Relaxed structures from a DFT study of PO adsorbed on Al/Sc-terminated Al3Sc(111)

They can include metastable forms and reference structures, such as a clean host or a free molecule. Learned potentials proposed many of the starting structures, and made any amorphous part.

A slab (Al48OPSc16), relaxed in rev-vdW-DF2 with the first 32 atoms held:
66
Lattice="11.5808 0 0 -5.7904 10.0292 0 0 0 22.5" pbc="T T F"
Sc 0 0 6
Al 2.895 0 6
Sc 5.79 0 6
Al 8.686 0 6
Al -1.448 2.507 6
Al 1.448 2.507 6
Al 4.343 2.507 6
Al 7.238 2.507 6
Sc -2.895 5.015 6
Al 0 5.015 6
Sc 2.895 5.015 6
Al 5.79 5.015 6
Al -4.343 7.522 6
Al -1.448 7.522 6
Al 1.448 7.522 6
Al 4.343 7.522 6
Al 1.448 0.836 8.364
Al 4.343 0.836 8.364
Al 7.238 0.836 8.364
Al 10.133 0.836 8.364
Sc 0 3.343 8.364
Al 2.895 3.343 8.364
Sc 5.79 3.343 8.364
Al 8.686 3.343 8.364
Al -1.448 5.85 8.364
Al 1.448 5.85 8.364
Al 4.343 5.85 8.364
Al 7.238 5.85 8.364
Sc -2.895 8.358 8.364
Al 0 8.358 8.364
Sc 2.895 8.358 8.364
Al 5.79 8.358 8.364
Sc 2.899 1.667 10.696
Sc 8.682 1.674 10.724
Al -1.446 4.163 10.745
Sc 5.796 6.685 10.696
Al 1.463 9.2 10.745
Al -0.001 1.708 10.765
Al 5.785 1.715 10.768
Al 1.439 4.182 10.821
Al 4.346 4.177 10.793
Al 7.198 4.162 10.768
Al -2.907 6.72 10.762
Sc -0.017 6.696 10.754
Al 2.888 6.692 10.821
Al -4.31 9.175 10.758
Al -1.483 9.187 10.762
Al 4.31 9.176 10.765
Sc -5.783 10.025 13.04
Sc 5.785 0.011 13.061
Sc 8.674 5.014 13.061
Al 8.69 0.002 13.246
Al 1.419 2.435 13.152
Al 4.393 2.506 13.202
Al 10.134 2.502 13.246
Al -0.066 4.875 13.186
Al 5.817 4.972 13.202
Al -1.523 7.565 13.182
Al 1.535 7.649 13.187
Al 4.391 7.583 13.152
Al 7.222 2.516 13.269
Al -4.332 7.539 13.252
Al -2.905 10.012 13.252
Sc 2.864 5.032 13.355
P 1.095 6.054 14.98
O 2.477 5.256 15.305

A slab (Al48OPSc16), relaxed in rev-vdW-DF2 with the first 32 atoms held:
66
Lattice="11.5808 0 0 -5.7904 10.0292 0 0 0 22.5" pbc="T T F"
Sc 0 0 6
Al 2.895 0 6
Sc 5.79 0 6
Al 8.686 0 6
Al -1.448 2.507 6
Al 1.448 2.507 6
Al 4.343 2.507 6
Al 7.238 2.507 6
Sc -2.895 5.015 6
Al 0 5.015 6
Sc 2.895 5.015 6
Al 5.79 5.015 6
Al -4.343 7.522 6
Al -1.448 7.522 6
Al 1.448 7.522 6
Al 4.343 7.522 6
Al 1.448 0.836 8.364
Al 4.343 0.836 8.364
Al 7.238 0.836 8.364
Al 10.133 0.836 8.364
Sc 0 3.343 8.364
Al 2.895 3.343 8.364
Sc 5.79 3.343 8.364
Al 8.686 3.343 8.364
Al -1.448 5.85 8.364
Al 1.448 5.85 8.364
Al 4.343 5.85 8.364
Al 7.238 5.85 8.364
Sc -2.895 8.358 8.364
Al 0 8.358 8.364
Sc 2.895 8.358 8.364
Al 5.79 8.358 8.364
Al -0.018 1.679 10.745
Al 5.799 1.686 10.739
Sc 8.673 1.66 10.728
Al 7.258 4.169 10.72
Sc -0.015 6.688 10.717
Sc 5.797 6.71 10.713
Al 4.303 9.182 10.749
Sc 2.895 1.694 10.773
Al -1.41 4.149 10.76
Al 1.426 4.181 10.756
Al 4.393 4.161 10.817
Al -2.891 6.726 10.753
Al 2.894 6.707 10.793
Al -4.318 9.188 10.775
Al -1.486 9.193 10.769
Al 1.467 9.163 10.761
Sc 5.779 0 13.046
Sc -2.853 5.019 13.04
Al 1.26 2.46 13.132
Sc 2.871 4.97 13.112
Al 5.947 5.049 13.07
Sc 5.736 9.989 13.058
Al 7.208 2.509 13.195
Al -0.032 4.985 13.215
Al -4.309 7.548 13.219
Al 1.417 7.541 13.229
Al 10.097 2.494 13.272
Al -1.476 7.544 13.267
Al 4.261 7.51 13.275
Al -2.922 10.025 13.294
Al 2.866 9.971 13.254
Al 4.373 2.454 13.364
O 3.74 3.697 14.607
P 4.612 5.153 15.031

A slab (Al48OPSc16), relaxed in rev-vdW-DF2 with the first 32 atoms held:
66
Lattice="11.5808 0 0 -5.7904 10.0292 0 0 0 22.5" pbc="T T F"
Sc 0 0 6
Al 2.895 0 6
Sc 5.79 0 6
Al 8.686 0 6
Al -1.448 2.507 6
Al 1.448 2.507 6
Al 4.343 2.507 6
Al 7.238 2.507 6
Sc -2.895 5.015 6
Al 0 5.015 6
Sc 2.895 5.015 6
Al 5.79 5.015 6
Al -4.343 7.522 6
Al -1.448 7.522 6
Al 1.448 7.522 6
Al 4.343 7.522 6
Al 1.448 0.836 8.364
Al 4.343 0.836 8.364
Al 7.238 0.836 8.364
Al 10.133 0.836 8.364
Sc 0 3.343 8.364
Al 2.895 3.343 8.364
Sc 5.79 3.343 8.364
Al 8.686 3.343 8.364
Al -1.448 5.85 8.364
Al 1.448 5.85 8.364
Al 4.343 5.85 8.364
Al 7.238 5.85 8.364
Sc -2.895 8.358 8.364
Al 0 8.358 8.364
Sc 2.895 8.358 8.364
Al 5.79 8.358 8.364
Al -0.002 1.696 10.741
Sc 2.856 1.681 10.738
Al 5.741 1.665 10.713
Al -2.884 6.713 10.742
Sc 0.009 6.713 10.709
Sc 8.694 1.685 10.764
Al 4.367 4.146 10.762
Al -1.402 4.165 10.801
Al 1.428 4.192 10.757
Al 7.212 4.16 10.752
Al 2.919 6.73 10.774
Sc 5.805 6.665 10.771
Al -4.329 9.176 10.76
Al -1.5 9.181 10.756
Al 1.476 9.184 10.756
Al 4.322 9.184 10.772
Al 7.056 2.371 13.012
Sc -0.046 9.978 13.042
Sc -0.008 0.035 13.055
Sc -2.874 5.03 13.09
Sc 2.946 5.03 13.057
Al 0.103 5.064 13.147
Al 4.305 2.504 13.224
Al -4.306 7.604 13.221
Al -1.477 7.551 13.207
Al 2.885 9.993 13.225
Al 1.382 2.564 13.258
Al 5.824 5.031 13.33
Al 1.492 7.541 13.277
Al 4.345 7.552 13.29
Al -2.911 10.025 13.259
Al -1.426 2.534 13.391
O 9.185 3.638 14.597
P 7.467 3.609 14.968

A slab (Al48OPSc16), relaxed in rev-vdW-DF2 with the first 32 atoms held:
66
Lattice="11.5808 0 0 -5.7904 10.0292 0 0 0 22.5" pbc="T T F"
Sc 0 0 6
Al 2.895 0 6
Sc 5.79 0 6
Al 8.686 0 6
Al -1.448 2.507 6
Al 1.448 2.507 6
Al 4.343 2.507 6
Al 7.238 2.507 6
Sc -2.895 5.015 6
Al 0 5.015 6
Sc 2.895 5.015 6
Al 5.79 5.015 6
Al -4.343 7.522 6
Al -1.448 7.522 6
Al 1.448 7.522 6
Al 4.343 7.522 6
Al 1.448 0.836 8.364
Al 4.343 0.836 8.364
Al 7.238 0.836 8.364
Al 10.133 0.836 8.364
Sc 0 3.343 8.364
Al 2.895 3.343 8.364
Sc 5.79 3.343 8.364
Al 8.686 3.343 8.364
Al -1.448 5.85 8.364
Al 1.448 5.85 8.364
Al 4.343 5.85 8.364
Al 7.238 5.85 8.364
Sc -2.895 8.358 8.364
Al 0 8.358 8.364
Sc 2.895 8.358 8.364
Al 5.79 8.358 8.364
Sc 2.889 1.684 10.716
Sc 8.682 1.668 10.712
Sc -0.011 6.692 10.745
Sc 5.794 6.694 10.747
Al -0.008 1.723 10.768
Al 5.79 1.722 10.766
Al -1.452 4.167 10.77
Al 1.416 4.168 10.755
Al 4.361 4.169 10.751
Al 7.229 4.163 10.775
Al -2.899 6.714 10.79
Al 2.892 6.73 10.772
Al -4.319 9.199 10.755
Al -1.481 9.197 10.758
Al 1.464 9.181 10.757
Al 4.315 9.179 10.762
Sc 5.797 0.017 13.049
Sc -0.009 0.017 13.052
Al 0.055 4.932 13.138
Al 5.721 4.935 13.139
Sc 2.891 5.013 13.053
Al -1.409 2.496 13.204
Al 7.195 2.489 13.21
Al -1.351 7.574 13.244
Al 1.48 7.564 13.246
Al 7.149 7.579 13.223
Al -2.9 10.023 13.183
Al 1.438 2.512 13.262
Al 4.349 2.515 13.251
Sc -2.901 5.04 13.289
Al 4.308 7.552 13.257
Al 2.886 10.018 13.258
P -2.907 6.994 15.057
O -2.915 5.37 15.243

A slab (Al48OPSc16), relaxed in rev-vdW-DF2 with the first 32 atoms held:
66
Lattice="11.5808 0 0 -5.7904 10.0292 0 0 0 22.5" pbc="T T F"
Sc 0 0 6
Al 2.895 0 6
Sc 5.79 0 6
Al 8.686 0 6
Al -1.448 2.507 6
Al 1.448 2.507 6
Al 4.343 2.507 6
Al 7.238 2.507 6
Sc -2.895 5.015 6
Al 0 5.015 6
Sc 2.895 5.015 6
Al 5.79 5.015 6
Al -4.343 7.522 6
Al -1.448 7.522 6
Al 1.448 7.522 6
Al 4.343 7.522 6
Al 1.448 0.836 8.364
Al 4.343 0.836 8.364
Al 7.238 0.836 8.364
Al 10.133 0.836 8.364
Sc 0 3.343 8.364
Al 2.895 3.343 8.364
Sc 5.79 3.343 8.364
Al 8.686 3.343 8.364
Al -1.448 5.85 8.364
Al 1.448 5.85 8.364
Al 4.343 5.85 8.364
Al 7.238 5.85 8.364
Sc -2.895 8.358 8.364
Al 0 8.358 8.364
Sc 2.895 8.358 8.364
Al 5.79 8.358 8.364
Sc 2.866 1.663 10.684
Sc 8.687 1.659 10.728
Al 1.404 4.176 10.75
Sc -0.004 6.688 10.711
Al 4.343 9.166 10.749
Al -0.008 1.706 10.768
Al 5.789 1.719 10.8
Al -1.421 4.169 10.755
Al 4.344 4.171 10.753
Al 7.226 4.166 10.751
Sc 5.793 6.648 10.789
Al -2.887 6.749 10.764
Al 2.891 6.749 10.774
Al -4.322 9.167 10.764
Al -1.445 9.198 10.794
Al 1.439 9.193 10.784
Al 4.021 2.489 13.037
Sc -2.84 5.086 13.025
Sc 2.858 5.066 13.038
Al 3.005 9.904 13.089
Sc -5.774 10.018 13.059
Al 1.349 2.576 13.238
Al 7.518 2.595 13.193
Al 0.002 5.05 13.242
Al 1.449 7.573 13.249
Al -2.916 9.954 13.179
Sc 5.835 0.178 13.256
Al -1.376 2.573 13.261
Al 5.818 4.891 13.32
Al -4.302 7.544 13.291
Al 4.351 7.514 13.311
Al -1.423 7.59 13.279
O 6.655 1.691 14.531
P 5.387 2.881 14.882
